Relaxed structures from a DFT study of Mn on Ga's site in GaP (F-43m)

They can include metastable forms and reference structures, such as a clean host or a free molecule. Learned potentials proposed many of the starting structures, and made any amorphous part.

A periodic cell (Ga127MnP128, net moment 4 μB), relaxed in HSE06:
256
Lattice="-10.9302 10.9302 10.9302 10.9302 -10.9302 10.9302 10.9302 10.9302 -10.9302" pbc="T T T"
P 12.273 9.518 -9.515
Ga 10.934 8.159 -8.159
Ga 8.222 10.936 -8.193
P 6.836 6.83 -6.83
P 12.299 6.801 -6.801
P 9.568 9.556 -6.82
P 6.839 12.297 -6.827
Ga 5.466 5.466 -5.466
Ga 8.199 8.194 -5.457
Ga 13.661 8.193 -5.458
Ga 5.47 10.929 -5.464
Ga 10.928 5.445 -5.445
P 6.826 4.096 -4.096
P 12.3 4.085 -4.085
P 4.101 6.836 -4.102
P 9.563 6.824 -4.091
P 6.833 9.564 -4.095
P 12.296 9.561 -4.093
P 4.101 12.295 -4.1
Ga 5.454 2.731 -2.731
Ga 10.929 2.724 -2.724
Ga 16.412 2.727 -2.727
Ga 8.194 5.46 -2.728
Ga 13.667 5.459 -2.728
Ga 5.465 8.199 -2.731
Ga 10.93 8.193 -2.729
Ga 2.733 10.929 -2.734
Ga 8.199 10.93 -2.73
Ga 5.465 13.662 -2.731
P 6.819 1.364 -1.364
P 12.301 1.362 -1.362
P 17.789 1.361 -1.362
P 4.092 4.104 -1.367
P 9.561 4.093 -1.363
P 15.039 4.093 -1.364
P 6.829 6.83 -1.365
P 12.298 6.826 -1.364
P 4.098 9.565 -1.366
P 9.564 9.562 -1.365
P 6.831 12.297 -1.365
P 4.096 15.026 -1.366
Mn -0.001 0 -0.001
Ga 5.445 0 0
Ga 10.93 0 0
Ga 16.415 -0.001 0.001
Ga 2.708 2.738 -0.008
Ga 8.19 2.729 0
Ga 13.67 2.729 0.001
Ga 0 5.472 0
Ga 5.46 5.466 0.001
Ga 10.93 5.459 0
Ga 2.731 8.2 0
Ga 8.197 8.196 0.001
Ga 0 10.93 0
Ga 5.465 10.93 0
Ga 2.731 13.66 0.001
Ga -0.001 16.388 0
Ga 5.459 16.395 0
Ga 2.705 19.125 0.006
P 6.819 -1.365 1.365
P 12.301 -1.363 1.363
P 17.788 -1.363 1.363
P -1.343 1.411 1.415
P 4.072 1.363 1.363
P 9.559 1.362 1.363
P 15.041 1.364 1.365
P 1.362 4.11 1.374
P 6.821 4.094 1.365
P 12.299 4.093 1.364
P -1.366 6.836 1.369
P 4.097 6.835 1.367
P 9.562 6.826 1.365
P 1.366 9.565 1.368
P 6.831 9.564 1.365
P 12.296 9.562 1.365
P -1.366 12.295 1.368
P 4.098 12.295 1.367
P 1.365 15.024 1.369
P -1.363 17.75 1.374
P 4.089 17.759 1.368
Ga 5.454 -2.731 2.731
Ga 10.929 -2.724 2.724
Ga 16.412 -2.728 2.727
Ga 2.707 -0.006 2.737
Ga 8.19 -0.001 2.729
Ga 13.67 0 2.729
Ga 5.448 2.727 2.727
Ga 10.931 2.724 2.724
Ga 16.406 2.731 2.731
Ga -2.731 5.472 2.738
Ga 2.731 5.472 2.736
Ga 8.193 5.459 2.728
Ga 13.666 5.46 2.729
Ga -0.001 8.201 2.738
Ga 5.465 8.198 2.732
Ga 10.929 8.193 2.73
Ga -2.733 10.93 2.735
Ga 2.733 10.93 2.735
Ga 8.199 10.93 2.73
Ga 0 13.659 2.738
Ga 5.465 13.661 2.732
Ga -2.732 16.388 2.736
Ga 2.731 16.388 2.738
Ga -0.004 2.771 2.771
P 6.826 -4.097 4.097
P 12.3 -4.086 4.086
P 4.09 -1.368 4.103
P 9.561 -1.364 4.094
P 15.039 -1.365 4.094
P 1.362 1.374 4.111
P 6.821 1.364 4.094
P 12.299 1.363 4.094
P -1.37 4.128 4.129
P 4.094 4.1 4.1
P 9.56 4.085 4.086
P 15.034 4.096 4.097
P -4.101 6.836 4.102
P 1.367 6.838 4.106
P 6.829 6.828 4.094
P 12.297 6.825 4.092
P -1.368 9.566 4.104
P 4.101 9.565 4.1
P 9.564 9.561 4.094
P -4.102 12.295 4.1
P 1.368 12.294 4.104
P 6.833 12.297 4.096
P -1.368 15.022 4.106
P 4.101 15.024 4.102
Ga 10.928 -5.446 5.446
Ga 10.932 5.445 5.446
Ga 5.466 -5.466 5.466
Ga 8.194 -2.729 5.461
Ga 13.667 -2.728 5.459
Ga 0 0 5.472
Ga 5.459 0 5.466
Ga 10.93 0 5.46
Ga -2.732 2.737 5.472
Ga 2.731 2.736 5.473
Ga 8.193 2.728 5.459
Ga 13.666 2.728 5.461
Ga -5.466 5.466 5.466
Ga 0.002 5.485 5.485
Ga 5.464 5.464 5.465
Ga -2.738 8.202 5.472
Ga 2.736 8.202 5.47
Ga 8.198 8.192 5.458
Ga 13.661 8.194 5.459
Ga 0 10.93 5.471
Ga 5.47 10.93 5.465
Ga -2.736 13.658 5.47
Ga 2.737 13.658 5.472
P 6.836 -6.831 6.831
P 12.3 -6.801 6.802
P 4.101 -4.102 6.836
P 9.563 -4.092 6.825
P 6.828 -1.366 6.83
P 12.298 -1.365 6.827
P -1.366 1.368 6.837
P 4.097 1.366 6.835
P 9.562 1.364 6.827
P -4.102 4.102 6.837
P 1.367 4.105 6.839
P 6.829 4.093 6.828
P 12.297 4.092 6.825
P -1.37 6.844 6.845
P 4.103 6.833 6.834
P 9.56 6.801 6.801
P 15.024 6.83 6.831
P -4.109 9.565 6.837
P 1.369 9.566 6.837
P 6.839 9.562 6.827
P 12.291 9.557 6.822
P -1.37 12.293 6.837
P 4.109 12.295 6.837
Ga 10.936 -8.16 8.16
Ga 8.199 -5.459 8.195
Ga 13.662 -5.458 8.193
Ga 5.465 -2.732 8.199
Ga 10.93 -2.729 8.193
Ga 2.731 -0.001 8.201
Ga 8.197 0 8.196
Ga -0.001 2.737 8.202
Ga 5.465 2.731 8.199
Ga 10.929 2.729 8.193
Ga -2.738 5.471 8.203
Ga 2.736 5.469 8.202
Ga 8.198 5.458 8.193
Ga 13.661 5.458 8.195
Ga -5.483 8.203 8.203
Ga 0 8.206 8.206
Ga 5.475 8.198 8.199
Ga 10.924 8.16 8.16
Ga -2.741 10.93 8.202
Ga 2.74 10.929 8.202
Ga 8.223 10.922 8.194
P 12.275 -9.516 9.519
P 9.585 9.515 9.519
P 9.569 -6.821 9.557
P 6.833 -4.096 9.564
P 12.296 -4.094 9.562
P 4.098 -1.367 9.566
P 9.564 -1.365 9.562
P 1.366 1.368 9.566
P 6.831 1.365 9.564
P 12.296 1.365 9.562
P -1.369 4.104 9.566
P 4.101 4.099 9.565
P 9.564 4.093 9.562
P -4.109 6.836 9.566
P 1.369 6.836 9.567
P 6.838 6.826 9.563
P 12.291 6.821 9.557
P -6.859 9.568 9.568
P -1.371 9.568 9.568
P 4.11 9.566 9.566
Ga 8.224 -8.195 10.936
Ga 5.471 -5.466 10.93
Ga 2.733 -2.735 10.93
Ga 8.199 -2.73 10.931
Ga 0 0 10.931
Ga 5.465 0 10.931
Ga -2.734 2.735 10.93
Ga 2.733 2.734 10.931
Ga 8.199 2.73 10.93
Ga 0 5.47 10.931
Ga 5.47 5.464 10.931
Ga -2.741 8.201 10.931
Ga 2.74 8.201 10.93
Ga 8.222 8.192 10.922
P 6.84 -6.829 12.298
P 4.102 -4.101 12.296
P 6.831 -1.365 12.297
P -1.366 1.368 12.296
P 4.098 1.366 12.296
P -4.102 4.1 12.296
P 1.368 4.104 12.295
P 6.833 4.095 12.297
P -1.37 6.836 12.294
P 4.108 6.836 12.295
Ga 5.465 -2.732 13.662
Ga 2.731 0 13.661
Ga 0 2.737 13.66
Ga 5.465 2.731 13.662
Ga -2.737 5.469 13.659
Ga 2.737 5.471 13.659
P 4.097 -1.367 15.026
P 1.366 1.368 15.024
P -1.368 4.105 15.023
P 4.101 4.102 15.024
Ga 0 0 16.389
Ga 5.459 -0.001 16.395
Ga -2.731 2.735 16.389
Ga 2.731 2.737 16.388
P -1.362 1.373 17.752
P 4.091 1.368 17.758
Ga 2.706 0.008 19.124

A periodic cell (Ga127MnP128, charge -1, net moment 5 μB), relaxed in HSE06:
256
Lattice="-10.9302 10.9302 10.9302 10.9302 -10.9302 10.9302 10.9302 10.9302 -10.9302" pbc="T T T"
Ga 10.956 8.195 -8.195
Ga 8.195 10.956 -8.195
P 6.834 6.834 -6.834
P 12.298 6.816 -6.816
P 9.565 9.565 -6.84
P 6.815 12.298 -6.815
Ga 5.469 5.469 -5.469
Ga 10.934 5.457 -5.457
Ga 8.204 8.205 -5.473
Ga 5.457 10.934 -5.457
P 6.835 4.102 -4.102
P 12.297 4.092 -4.092
P 4.101 6.835 -4.102
P 9.565 6.832 -4.101
P 6.832 9.565 -4.101
P 4.091 12.297 -4.092
Ga 5.464 2.736 -2.736
Ga 10.93 2.728 -2.728
Ga 16.403 2.725 -2.725
Ga 2.736 5.465 -2.736
Ga 8.2 5.468 -2.735
Ga 13.665 5.462 -2.73
Ga 5.467 8.2 -2.735
Ga 10.932 8.198 -2.736
Ga 2.728 10.931 -2.728
Ga 8.198 10.932 -2.736
Ga 5.462 13.665 -2.73
Ga 2.725 16.404 -2.725
P 1.4 1.401 -1.401
P 6.828 1.366 -1.366
P 12.298 1.364 -1.364
P 17.77 1.365 -1.365
P 4.114 4.115 -1.368
P 9.563 4.098 -1.366
P 15.031 4.098 -1.365
P 1.366 6.828 -1.366
P 6.838 6.838 -1.367
P 12.296 6.832 -1.367
P 4.098 9.563 -1.366
P 9.566 9.566 -1.368
P 1.364 12.298 -1.364
P 6.831 12.296 -1.367
P 4.097 15.031 -1.365
P 1.365 17.771 -1.365
Mn 0 0 0.001
Ga 5.454 0 0
Ga 10.93 0 0
Ga 16.406 0 0
Ga 2.734 2.735 -0.026
Ga 8.194 2.732 -0.002
Ga 13.666 2.732 0.002
Ga 0 5.454 0
Ga 5.473 5.473 -0.004
Ga 10.93 5.465 0
Ga 2.731 8.194 -0.002
Ga 8.202 8.202 0
Ga 0 10.93 0
Ga 5.465 10.93 0
Ga 2.732 13.666 0.002
Ga 0 16.407 0
P 1.401 -1.401 1.401
P 6.828 -1.367 1.367
P 12.298 -1.364 1.364
P 17.77 -1.365 1.365
P -1.402 1.401 1.401
P 4.09 1.365 1.365
P 9.562 1.364 1.364
P 15.032 1.366 1.366
P 1.365 4.09 1.365
P 6.829 4.098 1.365
P 12.297 4.098 1.366
P -1.367 6.828 1.367
P 4.098 6.83 1.365
P 9.564 6.832 1.367
P 1.364 9.562 1.364
P 6.831 9.564 1.367
P -1.364 12.298 1.364
P 4.098 12.297 1.366
P 1.366 15.033 1.366
P -1.365 17.771 1.365
Ga 5.464 -2.736 2.736
Ga 10.93 -2.728 2.728
Ga 16.403 -2.726 2.725
Ga 2.734 -0.026 2.735
Ga 8.194 -0.002 2.732
Ga 13.666 0.002 2.732
Ga -0.026 2.735 2.735
Ga 5.457 2.725 2.726
Ga 10.929 2.728 2.728
Ga 16.395 2.736 2.736
Ga -2.737 5.465 2.736
Ga 2.725 5.457 2.726
Ga 8.195 5.462 2.73
Ga 13.66 5.468 2.735
Ga -0.002 8.194 2.732
Ga 5.462 8.195 2.73
Ga 10.928 8.198 2.736
Ga -2.729 10.931 2.728
Ga 2.728 10.93 2.728
Ga 8.198 10.928 2.736
Ga 0.001 13.666 2.732
Ga 5.468 13.66 2.735
Ga -2.726 16.404 2.725
Ga 2.736 16.396 2.736
P 6.835 -4.102 4.102
P 12.297 -4.092 4.092
P 4.114 -1.368 4.115
P 9.563 -1.366 4.099
P 15.031 -1.366 4.098
P 1.365 1.365 4.09
P 6.829 1.365 4.098
P 12.297 1.366 4.099
P -1.368 4.115 4.115
P 4.096 4.096 4.096
P 9.563 4.092 4.092
P 15.025 4.102 4.102
P -4.102 6.835 4.102
P 1.365 6.83 4.098
P 6.828 6.829 4.095
P 12.295 6.832 4.101
P -1.366 9.563 4.099
P 4.091 9.563 4.092
P 9.564 9.564 4.103
P -4.092 12.297 4.092
P 1.366 12.297 4.099
P 6.832 12.296 4.101
P -1.366 15.031 4.098
P 4.101 15.025 4.102
Ga 5.469 -5.469 5.469
Ga 10.934 -5.457 5.457
Ga 2.736 -2.736 5.465
Ga 8.2 -2.735 5.468
Ga 13.665 -2.73 5.462
Ga 0 0 5.454
Ga 5.473 -0.004 5.473
Ga 10.93 0 5.465
Ga -2.737 2.736 5.465
Ga 2.725 2.725 5.457
Ga 8.195 2.73 5.462
Ga 13.66 2.735 5.468
Ga -5.47 5.469 5.469
Ga -0.004 5.473 5.473
Ga 5.461 5.461 5.461
Ga 10.926 5.457 5.458
Ga -2.735 8.2 5.468
Ga 2.73 8.196 5.462
Ga 8.194 8.194 5.466
Ga -5.458 10.934 5.457
Ga 0 10.93 5.465
Ga 5.457 10.926 5.458
Ga -2.73 13.665 5.462
Ga 2.734 13.66 5.468
P 6.834 -6.835 6.835
P 12.297 -6.816 6.816
P 4.101 -4.102 6.835
P 9.564 -4.101 6.832
P 1.366 -1.367 6.828
P 6.838 -1.367 6.839
P 12.296 -1.367 6.832
P -1.367 1.366 6.828
P 4.098 1.365 6.83
P 9.564 1.367 6.832
P -4.102 4.102 6.835
P 1.365 4.098 6.83
P 6.828 4.095 6.829
P 12.295 4.101 6.832
P -6.835 6.834 6.835
P -1.368 6.838 6.839
P 4.095 6.829 6.829
P 9.562 6.816 6.816
P -4.101 9.565 6.832
P 1.366 9.564 6.832
P 6.815 9.563 6.816
P -6.816 12.298 6.816
P -1.367 12.296 6.832
P 4.1 12.296 6.832
Ga 10.956 -8.196 8.196
Ga 8.204 -5.473 8.205
Ga 5.468 -2.735 8.2
Ga 10.932 -2.736 8.199
Ga 2.731 -0.002 8.194
Ga 8.202 0 8.202
Ga -0.002 2.732 8.194
Ga 5.462 2.73 8.196
Ga 10.928 2.736 8.198
Ga -2.735 5.468 8.2
Ga 2.73 5.462 8.196
Ga 8.194 5.465 8.194
Ga -5.474 8.205 8.205
Ga -0.001 8.202 8.202
Ga 5.465 8.194 8.194
Ga 10.904 8.196 8.196
Ga -2.737 10.932 8.199
Ga 2.736 10.928 8.199
Ga 8.195 10.904 8.196
Ga -8.196 10.956 8.196
P 9.529 9.529 9.53
P 9.565 -6.84 9.565
P 6.832 -4.101 9.565
P 4.098 -1.366 9.564
P 9.566 -1.368 9.566
P 1.364 1.364 9.562
P 6.831 1.367 9.564
P -1.366 4.098 9.564
P 4.091 4.092 9.563
P 9.564 4.102 9.564
P -4.101 6.832 9.565
P 1.366 6.832 9.564
P 6.815 6.816 9.563
P -6.841 9.565 9.565
P -1.369 9.566 9.566
P 4.102 9.564 9.564
Ga 5.457 -5.457 10.934
Ga 2.728 -2.728 10.931
Ga 8.198 -2.736 10.932
Ga 0 0 10.93
Ga 5.465 0 10.93
Ga -2.729 2.728 10.931
Ga 2.728 2.728 10.93
Ga 8.198 2.736 10.929
Ga -5.458 5.457 10.934
Ga 0 5.465 10.93
Ga 5.457 5.457 10.927
Ga -2.737 8.198 10.932
Ga 2.736 8.198 10.929
Ga 8.195 8.195 10.904
Ga 8.195 -8.195 10.956
Ga -8.196 8.195 10.956
P 6.815 -6.816 12.298
P 4.091 -4.092 12.298
P 1.364 -1.364 12.299
P 6.831 -1.367 12.296
P -1.364 1.364 12.299
P 4.098 1.366 12.297
P -4.092 4.092 12.297
P 1.366 4.098 12.297
P 6.832 4.101 12.296
P -6.816 6.816 12.298
P -1.367 6.832 12.296
P 4.1 6.832 12.296
Ga 5.462 -2.73 13.665
Ga 2.731 0.002 13.667
Ga 0.001 2.732 13.667
Ga 5.468 2.735 13.66
Ga -2.73 5.462 13.665
Ga 2.734 5.468 13.66
P 4.097 -1.365 15.031
P 1.366 1.366 15.033
P -1.366 4.098 15.031
P 4.101 4.102 15.026
Ga 2.725 -2.725 16.404
Ga 0 0 16.407
Ga -2.726 2.725 16.404
Ga 2.736 2.736 16.396
P 1.365 -1.365 17.771
P -1.365 1.365 17.771

A periodic cell (Ga127MnP128, net moment 4 μB), relaxed in DD-r2SCAN (10.7% exact exchange):
256
Lattice="-10.888 10.888 10.888 10.888 -10.888 10.888 10.888 10.888 -10.888" pbc="T T T"
P 12.222 9.484 -9.484
Ga 8.192 10.895 -8.163
Ga 10.892 8.129 -8.129
P 6.809 6.804 -6.804
P 12.252 6.776 -6.776
P 9.531 9.52 -6.794
P 6.813 12.25 -6.802
Ga 5.444 5.445 -5.445
Ga 10.886 5.425 -5.424
Ga 8.167 8.163 -5.437
Ga 13.608 8.161 -5.437
Ga 5.449 10.888 -5.444
P 6.799 4.081 -4.08
P 12.252 4.07 -4.07
P 4.085 6.81 -4.086
P 9.525 6.798 -4.076
P 6.806 9.527 -4.08
P 12.248 9.525 -4.078
P 4.085 12.248 -4.084
Ga 5.433 2.721 -2.72
Ga 10.887 2.714 -2.714
Ga 16.349 2.717 -2.716
Ga 8.162 5.439 -2.718
Ga 13.614 5.438 -2.717
Ga 5.443 8.167 -2.721
Ga 10.888 8.161 -2.718
Ga 2.722 10.888 -2.724
Ga 8.167 10.888 -2.719
Ga 5.443 13.609 -2.721
P 6.793 1.359 -1.359
P 12.253 1.357 -1.357
P 17.72 1.357 -1.357
P 4.074 4.087 -1.362
P 9.523 4.078 -1.358
P 14.981 4.078 -1.359
P 6.801 6.804 -1.36
P 12.25 6.8 -1.359
P 4.082 9.528 -1.361
P 9.527 9.525 -1.36
P 6.805 12.249 -1.36
P 4.081 14.968 -1.361
Mn -0.001 0 0
Ga 5.424 0 0
Ga 10.887 0 0
Ga 16.351 0 0
Ga 2.695 2.725 -0.007
Ga 8.158 2.718 0
Ga 13.617 2.718 0.001
Ga 5.437 5.444 0.001
Ga 10.887 5.439 0
Ga -0.001 5.451 0
Ga 2.72 8.169 0
Ga 8.165 8.164 0.001
Ga -0.001 10.888 0
Ga 5.443 10.888 0
Ga 2.72 13.607 0
Ga -0.001 16.325 0
Ga 5.437 16.332 0
Ga 2.695 19.051 0.007
P 6.793 -1.359 1.359
P 12.253 -1.357 1.357
P 17.72 -1.357 1.357
P -1.335 1.404 1.404
P 4.055 1.357 1.357
P 9.522 1.357 1.357
P 14.982 1.359 1.359
P 1.356 4.094 1.369
P 6.794 4.078 1.359
P 12.252 4.078 1.358
P -1.361 6.81 1.364
P 4.081 6.808 1.361
P 9.524 6.8 1.359
P 1.36 9.528 1.363
P 6.805 9.527 1.36
P 12.248 9.525 1.36
P -1.361 12.248 1.363
P 4.082 12.248 1.361
P 1.36 14.966 1.364
P -1.357 17.682 1.369
P 4.074 17.69 1.362
Ga 5.433 -2.721 2.721
Ga 10.887 -2.714 2.714
Ga 16.349 -2.716 2.717
Ga 2.695 -0.007 2.725
Ga 8.158 0 2.718
Ga 13.617 0.001 2.718
Ga 5.426 2.717 2.717
Ga 10.888 2.714 2.714
Ga 16.342 2.721 2.721
Ga 8.161 5.438 2.718
Ga 13.613 5.439 2.718
Ga -2.721 5.451 2.727
Ga 2.72 5.451 2.726
Ga -0.001 8.169 2.727
Ga 5.443 8.167 2.721
Ga 10.887 8.161 2.719
Ga -2.723 10.888 2.724
Ga 2.722 10.889 2.724
Ga 8.167 10.888 2.72
Ga 0 13.607 2.727
Ga 5.443 13.609 2.721
Ga -2.721 16.325 2.726
Ga 2.72 16.325 2.727
Ga -0.005 2.759 2.76
P 6.799 -4.081 4.081
P 12.252 -4.07 4.07
P 4.074 -1.362 4.087
P 9.523 -1.358 4.078
P 14.981 -1.359 4.078
P 1.356 1.368 4.094
P 6.794 1.359 4.078
P 12.252 1.358 4.078
P -1.365 4.112 4.112
P 4.078 4.084 4.084
P 9.523 4.07 4.07
P 14.976 4.081 4.081
P -4.086 6.81 4.086
P 1.362 6.812 4.09
P 6.802 6.802 4.078
P 12.25 6.798 4.076
P -1.364 9.529 4.088
P 4.085 9.528 4.085
P 9.527 9.525 4.078
P -4.087 12.248 4.085
P 1.362 12.247 4.088
P 6.806 12.249 4.08
P -1.363 14.964 4.09
P 4.085 14.966 4.086
Ga 5.444 -5.445 5.445
Ga 10.886 -5.424 5.425
Ga 8.162 -2.718 5.439
Ga 13.614 -2.717 5.438
Ga 5.437 0.001 5.444
Ga 10.887 0 5.439
Ga 8.161 2.718 5.438
Ga 13.613 2.718 5.44
Ga -5.445 5.445 5.445
Ga 5.443 5.443 5.443
Ga 10.889 5.425 5.425
Ga 2.725 8.17 5.449
Ga 8.167 8.161 5.437
Ga 13.608 8.163 5.437
Ga -0.001 10.888 5.45
Ga 5.449 10.889 5.444
Ga -2.726 13.606 5.449
Ga -0.001 0 5.451
Ga -2.721 2.727 5.451
Ga 2.72 2.725 5.451
Ga 0.001 5.464 5.464
Ga -2.727 8.171 5.45
Ga 2.726 13.606 5.45
P 6.809 -6.804 6.804
P 12.251 -6.776 6.776
P 4.085 -4.086 6.81
P 9.525 -4.076 6.798
P 6.801 -1.36 6.804
P 12.25 -1.359 6.8
P -1.361 1.364 6.81
P 4.081 1.361 6.808
P 9.524 1.359 6.8
P -4.086 4.086 6.81
P 1.362 4.09 6.812
P 6.802 4.078 6.802
P 12.25 4.076 6.799
P -1.365 6.818 6.818
P 4.088 6.808 6.808
P 9.523 6.776 6.776
P 14.966 6.804 6.804
P -4.094 9.529 6.81
P 1.364 9.53 6.81
P 6.813 9.526 6.802
P 12.244 9.52 6.794
P -1.365 12.246 6.81
P 4.093 12.247 6.81
Ga 10.892 -8.128 8.129
Ga 10.883 8.129 8.129
Ga 8.167 -5.437 8.163
Ga 13.608 -5.437 8.161
Ga 5.443 -2.721 8.167
Ga 10.888 -2.718 8.162
Ga 2.72 0 8.169
Ga 8.165 0.001 8.164
Ga -0.001 2.727 8.17
Ga 5.443 2.721 8.167
Ga 10.887 2.719 8.162
Ga 2.725 5.449 8.17
Ga 8.167 5.437 8.161
Ga 13.608 5.437 8.163
Ga -2.727 5.45 8.171
Ga -5.462 8.172 8.172
Ga 0 8.174 8.174
Ga 5.454 8.168 8.168
Ga -2.73 10.889 8.17
Ga 2.729 10.888 8.17
Ga 8.192 10.881 8.163
P 12.222 -9.483 9.484
P 9.531 -6.794 9.52
P 6.806 -4.08 9.527
P 12.248 -4.078 9.525
P 4.082 -1.361 9.528
P 9.527 -1.36 9.525
P 1.36 1.363 9.528
P 6.805 1.36 9.527
P 12.248 1.36 9.525
P -1.364 4.088 9.529
P 4.085 4.085 9.528
P 9.527 4.078 9.525
P -4.094 6.81 9.529
P 1.364 6.81 9.53
P 6.813 6.802 9.526
P 12.244 6.794 9.52
P -6.833 9.531 9.531
P -1.366 9.531 9.531
P 4.094 9.529 9.529
P 9.553 9.484 9.484
Ga 8.192 -8.163 10.895
Ga 5.449 -5.444 10.888
Ga 2.722 -2.724 10.888
Ga 8.167 -2.719 10.888
Ga -0.001 0 10.888
Ga 5.443 0 10.888
Ga -2.723 2.724 10.888
Ga 2.722 2.724 10.889
Ga 8.167 2.719 10.888
Ga -0.001 5.45 10.888
Ga 5.449 5.444 10.889
Ga -2.73 8.17 10.889
Ga 2.729 8.17 10.888
Ga 8.192 8.163 10.881
P 4.085 -4.084 12.248
P 6.805 -1.36 12.249
P -1.361 1.363 12.248
P 4.082 1.361 12.248
P -4.087 4.085 12.248
P 1.362 4.088 12.247
P 6.806 4.08 12.249
P -1.365 6.81 12.246
P 4.093 6.81 12.247
P 6.813 -6.802 12.25
Ga 5.443 -2.721 13.609
Ga 2.72 0 13.608
Ga 0 2.727 13.607
Ga 5.443 2.721 13.609
Ga -2.726 5.449 13.606
Ga 2.726 5.45 13.606
P 4.081 -1.361 14.968
P 1.36 1.364 14.966
P -1.363 4.09 14.964
P 4.085 4.086 14.966
Ga -0.001 0 16.325
Ga 5.437 0 16.332
Ga -2.721 2.726 16.325
Ga 2.72 2.727 16.325
P -1.357 1.369 17.682
P 4.074 1.362 17.69
Ga 2.695 0.007 19.051
